Relaxed structures from a DFT study of interstitial H near the interface of amorphous HfO2 on amorphous InGaZn4O7

They can include metastable forms and reference structures, such as a clean host or a free molecule. Learned potentials proposed many of the starting structures, and made any amorphous part.

A periodic cell (Ga11HHf40In11O157Zn44, charge -1), relaxed in r2SCAN:
264
Lattice="11 0 0 0 11 0 0 0 26.5684" pbc="T T T"
O 3.11 6.455 0.429
O 0.123 7.165 0.617
In 1.535 2.63 0.797
O 6.753 8.979 0.831
Zn 2.814 8.382 1.044
O 9.744 9.519 0.963
Zn 0.092 10.906 1.01
Zn 7.291 7.095 1.082
O 1.876 10.057 1.113
Zn 5.954 1.81 1.334
O 1.404 4.586 1.4
O 6.227 5.493 1.504
In 7.964 10.518 1.538
O 5.194 10.996 1.475
Zn 4.417 6.029 1.827
Zn 3.318 0.082 2
O 10.895 1.648 2.01
Zn 10.182 7.914 2.203
O 7.834 1.436 2.31
O 2.639 1.882 2.42
Zn 5.526 9.198 2.419
O 4.178 7.883 2.631
O 5.459 3.095 2.677
O 8.922 4.121 2.719
Ga 9.322 2.359 2.778
Zn 6.941 4.268 2.788
O 8.424 7.277 2.788
Zn 1.477 5.217 3.184
O 7.016 9.958 3.545
O 3.469 5.489 3.559
Zn 1.009 1.847 3.691
In 3.731 3.237 3.711
O 0.108 6.497 3.683
O 10.293 9.162 3.94
O 3.951 10.568 3.894
In 9.014 5.723 4.128
Zn 5.736 0.258 4.331
Ga 3.731 7.2 4.343
O 1.711 3.559 4.392
Zn 8.175 8.674 4.407
O 9.966 1.857 4.516
O 2.217 8.342 4.603
O 7.093 4.83 4.693
Zn 10.127 10.927 4.707
Ga 0.425 7.933 4.801
O 1.288 0.318 5.075
O 4.926 2.049 5.08
Ga 2.755 10.056 5.135
Zn 6.286 3.33 5.502
O 5.064 7.44 5.57
O 8.221 7.204 5.674
Zn 0.962 4.636 5.904
O 9.979 4.939 5.868
Zn 9.5 3.046 6.085
Zn 6.474 6.14 6.075
O 8.882 10.405 6.102
O 6.004 10.842 6.33
O 2.185 5.979 6.48
Ga 1.152 1.331 6.645
O 0.028 7.919 6.587
O 7.726 2.406 6.742
Zn 5.353 8.984 6.721
Zn 4.623 1.221 6.79
O 3.38 9.639 6.844
Ga 7.658 0.493 6.931
O 0.394 2.957 6.922
O 5.319 4.535 6.898
In 9.418 6.55 7.322
Zn 10.141 9.548 7.361
O 2.803 1.178 7.455
Zn 3.64 5.233 7.485
O 0.115 0.243 7.719
Zn 1.812 7.469 7.697
O 7.614 5.499 7.995
O 6.31 8.316 8.329
In 6.561 3.632 8.418
O 5.221 1.991 8.499
Ga 2.648 10.43 8.452
O 7.675 0.237 8.745
Zn 0.628 3.877 8.703
O 10.684 5.578 8.729
O 9.376 8.375 8.762
O 1.472 9.028 8.833
O 2.581 4.102 8.936
O 3.483 6.859 8.888
Zn 3.294 2.317 9.217
Ga 0.227 0.905 9.447
Zn 4.606 8.336 9.444
Zn 5.727 0.529 9.638
In 6.709 6.436 9.613
O 4.182 10.23 9.592
O 10.675 2.58 9.813
In 7.68 9.318 9.805
O 2.019 0.713 9.857
O 5.346 4.853 10.046
In 10.939 8.933 10.318
Zn 8.264 1.317 10.433
O 7.365 3.082 10.403
O 10.082 10.867 10.393
In 3.294 5.467 10.47
Ga 10.263 5.898 10.468
O 8.413 6.098 10.883
O 6.037 7.979 10.856
O 4.067 2.058 11.04
O 0.525 7.092 11.066
O 6.89 10.963 11.103
Zn 5.573 3.308 11.368
O 8.924 8.848 11.506
In 3.307 10.946 11.533
Zn 8.4 4.239 11.633
O 10.402 4.527 11.718
Zn 10.758 2.602 11.778
O 1.559 9.751 11.92
O 2.27 4.559 12.086
O 3.705 6.856 12.116
Zn 2.05 7.915 12.18
O 9.073 1.571 12.307
Zn 9.397 10.598 12.27
Zn 2.734 2.631 12.402
Zn 8.287 7.366 12.553
Ga 5.155 7.925 12.59
O 4.701 9.714 12.582
O 1.005 1.787 12.975
Zn 6.367 10.756 12.958
Zn 0.551 5.415 13.072
O 5.128 3.985 13.156
O 6.539 7.004 13.423
O 3.703 0.91 13.459
O 8.158 4.072 13.553
Zn 3.471 5.099 13.609
Zn 1.026 10.834 13.7
O 6.53 1.594 13.786
O 1.375 7.081 13.781
Ga 8.265 2.242 13.887
O 9.541 6.63 13.865
O 10.196 9.938 13.899
Zn 6.457 5.06 13.98
O 7.162 9.573 14.294
O 2.938 3.177 14.393
Zn 10.73 8.083 14.354
O 10.922 4.228 14.623
Zn 4.062 10.24 14.612
Hf 4.795 2.218 14.68
O 4.512 8.194 14.724
O 2.167 9.69 14.867
Hf 1.126 2.658 15
O 9.32 1.495 15.196
Hf 9.257 5.213 15.315
O 3.113 5.733 15.425
Hf 2.569 7.688 15.427
Hf 8.741 10.283 15.409
O 0.976 0.821 15.616
O 7.246 5.862 15.604
Hf 6.497 7.822 15.555
O 4.751 0.676 16.021
O 5.103 3.752 16.025
O 8.455 8.312 16.131
O 8.18 3.715 16.216
O 0.635 7.904 16.162
O 7.532 0.437 16.56
O 10.244 9.951 16.673
O 1.847 3.273 16.814
Hf 1.303 10.231 16.881
O 5.388 6.573 17.027
O 5.865 9.1 17.028
Hf 3.385 4.615 17.113
O 9.777 5.982 17.077
Hf 8.731 2.037 17.247
O 2.893 8.765 17.169
Hf 6.606 4.701 17.378
Hf 10.104 7.969 17.512
Hf 5.826 0.068 17.678
O 10.261 3.468 18.032
O 1.931 0.644 18.11
Hf 4.455 7.932 18.209
O 10.138 0.987 18.336
O 7.248 2.858 18.338
O 2.97 6.221 18.283
Hf 0.901 2.26 18.528
O 4.888 4.264 18.479
O 7.694 5.809 18.744
O 0.397 9.289 18.67
O 4.642 9.921 18.94
O 7.472 0.282 19.037
O 8.756 8.607 18.961
O 5.081 1.49 19.205
O 2.319 3.797 19.223
Hf 9.607 5.088 19.155
O 0.217 6.673 19.175
Hf 9.308 10.569 19.633
O 5.598 7.483 19.826
Hf 1.83 5.694 20.049
Hf 4.18 3.201 20.061
Hf 7.207 1.999 20.347
Hf 7.628 7.532 20.302
O 8.668 3.628 20.372
Hf 1.115 8.855 20.443
O 0.629 1.973 20.513
O 2.716 7.557 20.576
Hf 4.393 10.958 20.595
O 10.975 4.628 20.732
O 2.427 10.332 20.74
O 8.971 1.134 20.893
O 9.077 6.363 20.887
O 5.868 3.401 21.069
O 10.853 10.374 21.077
O 3.358 1.683 21.204
O 3.62 5.021 21.234
H 6.385 5.702 21.348
O 8.325 9.483 21.307
O 6.179 0.542 21.467
Hf 10.042 2.765 21.558
Hf 4.804 7.214 21.737
O 4.89 9.366 21.753
Hf 1.601 0.801 21.941
O 10.988 7.97 22.042
O 6.786 7.821 22.215
O 1.422 5.912 22.288
Hf 10.243 5.915 22.445
Hf 6.715 9.944 22.606
O 7.752 2.65 22.67
O 1.603 3.099 22.826
Hf 6.495 4.28 22.82
O 10.8 1.171 22.993
Hf 9.98 9.971 22.968
Hf 2.859 4.525 23.092
O 1.387 9.793 23.124
O 10.243 3.984 23.21
O 3.558 7.77 23.281
O 8.234 5.613 23.374
O 5.359 6.071 23.443
O 4.601 3.48 23.52
Hf 1.571 7.727 23.451
O 8.289 10.977 23.528
O 2.442 0.944 23.836
O 8.928 8.375 23.89
O 5.689 0.708 24.292
Hf 7.24 7.162 24.293
O 6.178 8.977 24.447
Hf 0.436 2.53 24.518
O 10.993 6.729 24.489
Hf 7.687 1.613 24.566
O 2.542 5.8 24.642
Hf 4.08 1.964 24.854
O 7.149 3.74 24.926
Zn 9.088 4.245 24.916
O 10.71 9.911 24.942
O 9.471 2.193 25.128
Hf 4.132 7.136 25.198
Hf 1.843 10.462 25.156
O 1.97 8.386 25.338
O 2.369 3.108 25.435
O 10.977 4.212 25.722
Hf 10.016 8.169 25.713
O 5.898 6.418 25.769
O 3.667 0.197 25.877
O 8.415 7.019 26.023
Hf 5.562 10.279 25.983
O 0.824 1.053 26.06
O 7.274 0.503 26.313
Zn 6.001 4.489 26.332
Hf 1.198 5.734 26.285
O 5.068 2.757 26.406
O 4.336 8.713 26.375

A periodic cell (Ga11HHf40In11O157Zn44, charge -1), relaxed in r2SCAN:
264
Lattice="11 0 0 0 11 0 0 0 26.5684" pbc="T T T"
O 4.424 8.683 0.088
O 3.056 6.507 0.51
O 0.092 7.208 0.651
In 1.446 2.631 0.871
O 6.806 9.014 0.899
O 9.733 9.551 0.984
Zn 0.123 10.896 1.063
Zn 7.372 7.164 1.179
O 6.187 5.614 1.29
Zn 2.833 8.412 1.267
O 1.885 10.066 1.267
Zn 5.922 1.857 1.421
O 1.326 4.605 1.434
O 5.189 0.034 1.538
In 7.978 10.566 1.618
Zn 4.399 6.04 1.889
O 10.839 1.655 2.043
Zn 3.319 0.111 2.111
Zn 10.207 7.945 2.26
O 7.773 1.487 2.368
O 2.606 1.901 2.478
O 5.352 3.318 2.535
Zn 5.535 9.188 2.46
O 8.876 4.165 2.705
Zn 6.895 4.419 2.697
Ga 9.277 2.404 2.822
O 8.441 7.295 2.83
O 4.212 7.864 2.768
Zn 1.462 5.231 3.21
O 3.452 5.49 3.589
O 7.036 9.964 3.586
Zn 0.978 1.876 3.74
In 3.721 3.263 3.738
O 0.097 6.514 3.714
O 10.291 9.183 3.968
O 3.957 10.595 3.973
In 9.015 5.734 4.169
Zn 5.762 0.238 4.376
O 1.702 3.581 4.422
O 9.952 1.885 4.537
Ga 3.692 7.156 4.477
Zn 8.205 8.73 4.513
O 7.047 4.907 4.625
O 2.2 8.362 4.586
Ga 0.419 7.949 4.833
Zn 10.148 10.95 4.76
O 5.008 2.078 5.013
O 1.27 0.32 5.095
Ga 2.739 10.053 5.176
Zn 6.353 3.372 5.483
O 8.25 7.213 5.709
O 5.055 7.429 5.665
Zn 0.992 4.683 5.936
O 9.995 4.952 5.899
Zn 9.535 3.055 6.14
Zn 6.5 6.16 6.123
O 8.87 10.388 6.113
O 2.272 6.053 6.381
O 5.995 10.848 6.373
O 0.055 7.934 6.618
Ga 1.172 1.337 6.672
O 7.743 2.415 6.73
Zn 4.655 1.301 6.755
Zn 5.341 8.987 6.803
O 0.432 2.977 6.92
O 5.338 4.517 6.87
O 3.318 9.538 6.877
Ga 7.664 0.496 6.966
O 2.843 1.14 7.417
In 9.44 6.569 7.376
Zn 10.154 9.558 7.408
Zn 3.678 5.268 7.461
Zn 1.911 7.565 7.647
O 0.099 0.266 7.72
O 7.607 5.529 7.989
In 6.569 3.651 8.421
O 6.332 8.329 8.389
O 5.242 2.002 8.477
Ga 2.669 10.419 8.477
Zn 0.636 3.869 8.72
O 7.722 0.254 8.773
O 10.704 5.572 8.759
O 9.386 8.374 8.785
O 2.602 4.097 8.872
O 3.5 6.874 8.864
O 1.464 9.045 8.864
Zn 3.311 2.314 9.224
Ga 0.247 0.882 9.468
Zn 4.641 8.316 9.53
Zn 5.732 0.555 9.65
O 4.212 10.214 9.587
In 6.746 6.434 9.665
O 2.049 0.711 9.839
O 10.681 2.562 9.783
In 7.693 9.328 9.863
O 5.347 4.856 10.014
O 7.382 3.119 10.384
In 3.289 5.454 10.415
In 10.948 8.887 10.36
O 10.159 10.823 10.441
Zn 8.246 1.345 10.491
Ga 10.301 5.879 10.511
O 8.453 6.101 10.9
O 6.059 7.947 10.928
O 4.121 2.01 11.009
O 0.57 7.071 11.112
O 6.885 10.971 11.109
Zn 5.609 3.294 11.336
O 8.928 8.841 11.545
In 3.37 10.937 11.526
Zn 10.747 2.589 11.746
Zn 8.392 4.255 11.696
O 10.421 4.511 11.739
O 2.318 4.487 12.044
O 1.679 9.704 11.991
O 3.748 6.826 12.084
O 9.076 1.596 12.302
Zn 2.066 7.848 12.311
Zn 9.469 10.628 12.312
Zn 2.84 2.617 12.495
Zn 8.319 7.333 12.613
O 4.775 9.705 12.586
Ga 5.186 7.888 12.703
O 1.084 1.805 12.859
Zn 6.452 10.745 12.992
O 5.056 3.858 13.102
Zn 0.621 5.291 13.135
O 3.743 0.887 13.436
Zn 3.596 5.202 13.377
O 6.572 6.876 13.499
O 8.07 4.099 13.559
O 10.284 9.739 13.836
Zn 1.146 10.501 13.761
O 6.648 1.544 13.858
O 1.445 6.939 13.881
O 9.503 6.567 13.979
Ga 8.367 2.289 14.072
Zn 6.357 4.858 14.255
O 7.297 9.526 14.287
Zn 10.807 7.919 14.443
Zn 4.042 10.114 14.544
O 10.87 4.164 14.573
Hf 4.854 2.165 14.651
O 4.593 8.151 14.674
Hf 0.8 2.335 14.848
O 2.877 2.966 14.779
O 9.752 1.285 14.898
O 2.274 9.359 15.014
O 3.245 5.534 15.188
Hf 9.248 5.133 15.406
Hf 8.917 10.281 15.366
O 1.248 0.538 15.471
Hf 6.606 7.815 15.5
Hf 2.634 7.376 15.711
O 5.295 3.786 15.835
O 7.267 5.779 15.843
O 8.48 3.291 15.874
O 4.819 0.662 16.037
O 8.546 8.281 16.17
O 0.663 7.639 16.279
O 7.683 0.518 16.443
O 10.434 9.818 16.548
O 1.295 3.117 16.684
Hf 3.092 4.146 16.651
O 5.208 6.784 16.76
Hf 1.448 10.131 16.915
O 6.049 9.143 17.048
O 9.693 5.88 17.281
O 2.933 8.636 17.37
Hf 8.647 2.111 17.478
Hf 10.122 7.944 17.542
Hf 5.949 0.114 17.586
Hf 6.154 5.122 17.612
O 2.488 5.889 17.61
O 2.027 0.637 18.055
O 4.56 3.974 18.138
O 10.188 0.889 18.171
Hf 4.647 8.048 18.244
O 10.086 3.353 18.362
O 7.472 3.539 18.416
Hf 0.861 2.171 18.452
O 0.339 9.458 18.716
O 4.66 10.083 18.811
O 7.638 0.738 18.891
H 4.96 6.147 18.924
O 7.444 6.17 18.863
O 8.774 8.85 18.938
O 2.225 3.627 18.957
O 5.242 1.548 19.227
Hf 9.074 4.925 19.22
O 0.415 7.026 19.325
Hf 1.877 5.64 19.553
Hf 9.469 10.679 19.629
Hf 4.079 3.167 19.936
O 5.792 8.076 19.947
O 2.964 7.492 20.218
Hf 7.735 7.844 20.358
Hf 1.122 8.711 20.361
O 0.733 1.917 20.5
Hf 7.145 2.083 20.527
Hf 4.423 10.988 20.528
O 10.94 4.686 20.581
O 2.483 10.213 20.666
O 8.524 3.738 20.792
O 9.071 6.442 20.78
O 9.046 1.259 20.874
O 3.231 4.796 20.906
O 5.769 3.575 20.982
O 10.928 10.36 21.085
O 3.364 1.627 21.152
O 6.26 0.456 21.372
O 8.388 9.595 21.385
Hf 10.214 2.785 21.507
Hf 4.653 7.558 21.607
Hf 1.644 0.659 21.883
O 4.75 9.595 21.99
O 10.922 8.046 22.115
Hf 10.361 5.891 22.209
O 1.426 6.101 22.276
O 6.717 7.917 22.281
O 5.119 5.787 22.404
O 7.362 2.458 22.715
Hf 6.637 10.05 22.784
O 10.88 1.239 22.927
Hf 6.438 4.24 22.909
Hf 3.014 4.787 22.928
O 1.721 3.357 22.97
Hf 9.961 9.983 22.951
O 10.24 4.052 23.133
O 1.481 9.826 23.13
O 8.04 5.621 23.24
O 3.52 7.686 23.296
Hf 1.484 7.769 23.546
O 4.592 3.526 23.626
O 8.315 10.998 23.591
O 2.37 1.048 23.834
O 8.879 8.429 23.939
Hf 7.273 7.194 24.243
O 5.729 0.569 24.252
Hf 0.575 2.547 24.488
O 0 6.795 24.627
O 6.049 8.908 24.561
Hf 7.68 1.623 24.651
O 2.534 5.838 24.685
Hf 4.047 1.985 24.865
O 7.258 3.749 24.941
Zn 9.175 4.213 24.864
O 10.773 9.81 24.908
O 9.527 2.191 24.999
O 5.657 6.152 25.121
Hf 1.849 10.51 25.141
Hf 4.012 7.298 25.316
O 2.135 8.478 25.371
O 2.439 3.002 25.636
O 0.036 4.192 25.695
O 3.685 0.139 25.828
Hf 9.936 8.189 25.781
O 8.311 7 26.019
O 0.798 1.022 26.079
Hf 5.576 10.28 26.065
Zn 5.978 4.484 26.237
O 7.297 0.476 26.349
O 5.239 2.65 26.318
Hf 1.178 5.758 26.31

A periodic cell (Ga11HHf40In11O157Zn44, charge -1), relaxed in r2SCAN:
264
Lattice="11 0 0 0 11 0 0 0 26.5684" pbc="T T T"
O 4.406 8.555 0.156
O 10.96 7.076 0.574
O 2.951 6.433 0.684
In 1.444 2.499 0.834
O 6.777 8.922 0.945
O 9.719 9.455 0.889
Zn 7.348 7.063 1.123
Zn 0.142 10.755 1.051
O 6.176 5.506 1.32
Zn 5.914 1.747 1.439
O 1.876 9.932 1.398
O 1.276 4.45 1.487
Zn 2.867 8.325 1.463
O 5.18 10.935 1.526
In 7.994 10.465 1.61
O 10.843 1.543 2.026
Zn 4.436 5.986 1.985
Zn 3.323 0.037 2.106
Zn 10.159 7.892 2.188
O 7.803 1.407 2.315
O 2.618 1.832 2.453
Zn 5.534 9.104 2.529
O 5.403 3.197 2.584
O 8.889 4.101 2.696
Zn 6.915 4.335 2.714
Ga 9.291 2.338 2.787
O 8.419 7.234 2.793
O 4.231 7.767 2.892
Zn 1.472 5.16 3.22
O 3.454 5.378 3.603
O 7.034 9.94 3.596
Zn 0.982 1.821 3.695
In 3.729 3.179 3.73
O 0.109 6.488 3.662
O 10.253 9.165 3.912
O 3.968 10.584 3.977
In 9.028 5.703 4.134
Zn 5.763 0.219 4.389
O 1.712 3.493 4.438
O 9.953 1.87 4.526
O 2.175 8.356 4.527
Zn 8.211 8.715 4.505
O 7.071 4.884 4.63
Ga 3.584 7.005 4.626
Zn 10.144 10.933 4.726
Ga 0.4 7.946 4.767
O 5.022 2.054 5.041
O 1.253 0.295 5.075
Ga 2.722 10.028 5.135
Zn 6.358 3.361 5.491
O 8.272 7.2 5.682
O 5.027 7.372 5.716
Zn 1.037 4.693 5.89
O 10.035 4.966 5.872
Zn 9.55 3.07 6.112
Zn 6.515 6.154 6.102
O 8.879 10.366 6.087
O 2.375 6.102 6.171
O 5.982 10.833 6.382
Ga 1.176 1.381 6.609
O 0.103 7.951 6.578
O 7.758 2.416 6.714
Zn 4.689 1.315 6.79
Zn 5.294 8.962 6.807
Ga 7.673 0.494 6.908
O 0.46 3.026 6.922
O 5.327 4.497 6.878
O 3.248 9.494 6.853
In 9.46 6.597 7.338
O 2.845 1.152 7.355
Zn 3.707 5.364 7.438
Zn 10.218 9.594 7.38
Zn 1.991 7.725 7.533
O 0.047 0.374 7.672
O 7.608 5.55 7.959
In 6.545 3.699 8.446
O 6.268 8.359 8.386
Ga 2.664 10.507 8.434
O 5.219 2.039 8.535
O 7.696 0.296 8.717
Zn 0.627 3.925 8.708
O 10.681 5.608 8.738
O 3.459 6.934 8.708
O 9.39 8.428 8.743
O 1.41 9.185 8.816
O 2.579 4.201 8.886
Zn 3.317 2.426 9.202
Ga 0.221 0.993 9.412
O 4.19 10.307 9.524
Zn 5.777 0.528 9.619
In 6.741 6.528 9.59
Zn 4.558 8.368 9.633
O 2.03 0.866 9.786
O 10.625 2.657 9.806
In 7.728 9.398 9.815
O 5.322 4.983 10.033
In 10.931 9.015 10.328
Zn 8.309 1.462 10.393
O 7.345 3.203 10.43
In 3.246 5.624 10.402
O 10.085 10.968 10.372
Ga 10.306 5.973 10.481
O 8.455 6.164 10.858
O 6.292 8.095 10.891
O 0.571 7.176 11.036
O 7.019 0.105 11.085
O 4.012 2.224 11.065
Zn 5.531 3.468 11.391
In 3.291 0.109 11.487
O 3.748 7.432 11.46
O 9.01 8.925 11.507
Zn 8.412 4.352 11.665
Zn 10.748 2.696 11.772
O 10.448 4.625 11.759
O 1.549 9.942 11.946
O 2.378 4.784 12.145
Zn 2.065 8.085 12.146
Zn 9.397 10.718 12.244
O 9.074 1.705 12.319
O 4.831 9.965 12.254
Zn 2.691 2.791 12.4
Zn 8.271 7.444 12.514
Ga 5.176 8.157 12.481
Zn 6.365 10.946 12.91
O 1.002 1.908 12.969
Zn 0.543 5.558 13.147
O 5.074 4.07 13.218
O 6.488 7.056 13.36
O 3.747 0.985 13.473
O 8.113 4.215 13.585
O 1.497 7.205 13.739
Zn 1.039 10.898 13.721
O 6.545 1.718 13.834
Zn 3.38 5.009 13.85
Ga 8.275 2.379 13.897
O 9.563 6.734 13.86
O 10.194 10.022 13.871
Zn 6.386 5.158 14.058
O 7.109 9.667 14.224
Zn 10.831 8.168 14.325
O 4.454 8.465 14.292
O 2.873 3.153 14.43
Zn 4.014 10.393 14.586
Hf 4.781 2.278 14.719
O 10.835 4.326 14.669
Hf 1.017 2.705 15.016
O 2.183 9.749 14.953
O 9.369 1.628 15.179
Hf 9.185 5.348 15.337
Hf 8.717 10.336 15.338
Hf 6.382 7.944 15.389
O 2.69 5.644 15.52
Hf 2.739 7.725 15.476
O 0.959 0.854 15.597
O 7.097 5.985 15.723
O 5.011 3.883 16.04
O 8.445 8.363 16.007
O 4.782 0.746 16.058
O 8.16 3.799 16.238
O 4.598 7.102 16.232
O 0.664 7.976 16.156
O 7.565 0.505 16.532
O 10.202 10.032 16.614
O 1.773 3.245 16.84
Hf 1.286 10.236 16.868
O 5.967 9.116 16.994
O 9.777 6.044 17.126
Hf 8.773 2.094 17.207
Hf 3.288 4.59 17.186
O 2.855 8.792 17.274
Hf 10.032 8.055 17.372
Hf 6.595 4.638 17.49
Hf 5.881 0.063 17.686
H 5.734 6.301 17.884
O 1.93 0.651 18.1
O 10.256 3.506 18.063
Hf 4.524 7.865 18.109
O 10.14 1.019 18.319
O 7.258 2.783 18.352
O 3.049 6.184 18.421
Hf 0.896 2.242 18.543
O 4.857 4.113 18.507
O 0.249 9.344 18.649
O 7.732 5.705 18.845
O 8.724 8.582 18.9
O 4.742 9.83 18.934
O 7.5 0.196 19.027
O 5.111 1.417 19.241
O 2.317 3.748 19.234
Hf 9.618 5.08 19.223
O 0.341 6.762 19.393
Hf 9.372 10.527 19.565
O 5.651 7.454 19.877
Hf 4.191 3.139 20.125
Hf 1.867 5.6 20.167
Hf 7.23 1.903 20.337
Hf 7.675 7.616 20.316
O 8.683 3.558 20.394
Hf 1.054 8.676 20.354
O 0.647 1.916 20.546
O 2.399 10.214 20.564
Hf 4.361 10.866 20.552
O 10.971 4.59 20.782
O 2.718 7.492 20.768
O 9.004 1.036 20.864
O 9.014 6.345 20.991
O 5.917 3.333 21.124
O 10.896 10.259 21.063
O 3.343 1.563 21.205
O 3.602 4.906 21.243
O 8.383 9.437 21.289
O 6.172 0.436 21.44
Hf 10.03 2.666 21.588
Hf 4.709 7.309 21.681
Hf 1.596 0.615 21.859
O 4.708 9.375 21.925
O 10.99 7.913 22.08
O 6.729 7.93 22.201
O 1.421 5.834 22.376
Hf 10.24 5.827 22.517
O 5.796 5.809 22.638
O 7.874 2.453 22.685
Hf 6.593 9.976 22.74
Hf 9.903 9.794 22.854
O 10.851 1.063 22.965
O 1.755 3.163 22.957
Hf 6.564 3.99 22.988
O 1.652 9.667 23.045
O 10.323 3.856 23.233
Hf 2.972 4.585 23.187
O 3.619 7.207 23.405
Hf 1.596 7.649 23.444
O 8.309 5.405 23.492
O 4.654 3.4 23.645
O 8.295 10.803 23.576
O 2.363 0.919 23.818
O 8.879 8.173 23.783
Hf 7.13 7.007 24.105
O 5.743 0.517 24.245
Hf 0.56 2.389 24.487
O 0.005 6.663 24.507
O 6.082 8.82 24.539
Hf 7.779 1.431 24.667
O 10.779 9.636 24.769
Hf 4.074 1.808 24.868
Zn 9.16 4.059 24.926
O 2.502 5.592 24.901
O 7.196 3.496 24.993
O 9.562 2.023 25.128
Hf 1.847 10.357 25.051
O 5.619 6.039 25.261
O 2.159 8.331 25.29
Hf 3.933 7.091 25.499
O 2.421 2.853 25.582
Hf 9.871 8.044 25.652
O 0.016 4.034 25.765
O 3.683 10.959 25.784
O 8.199 6.966 25.933
O 0.826 0.84 26.069
Hf 5.579 10.117 26.082
O 7.304 0.325 26.332
Zn 5.919 4.334 26.279
O 5.117 2.54 26.39
Hf 1.1 5.611 26.407
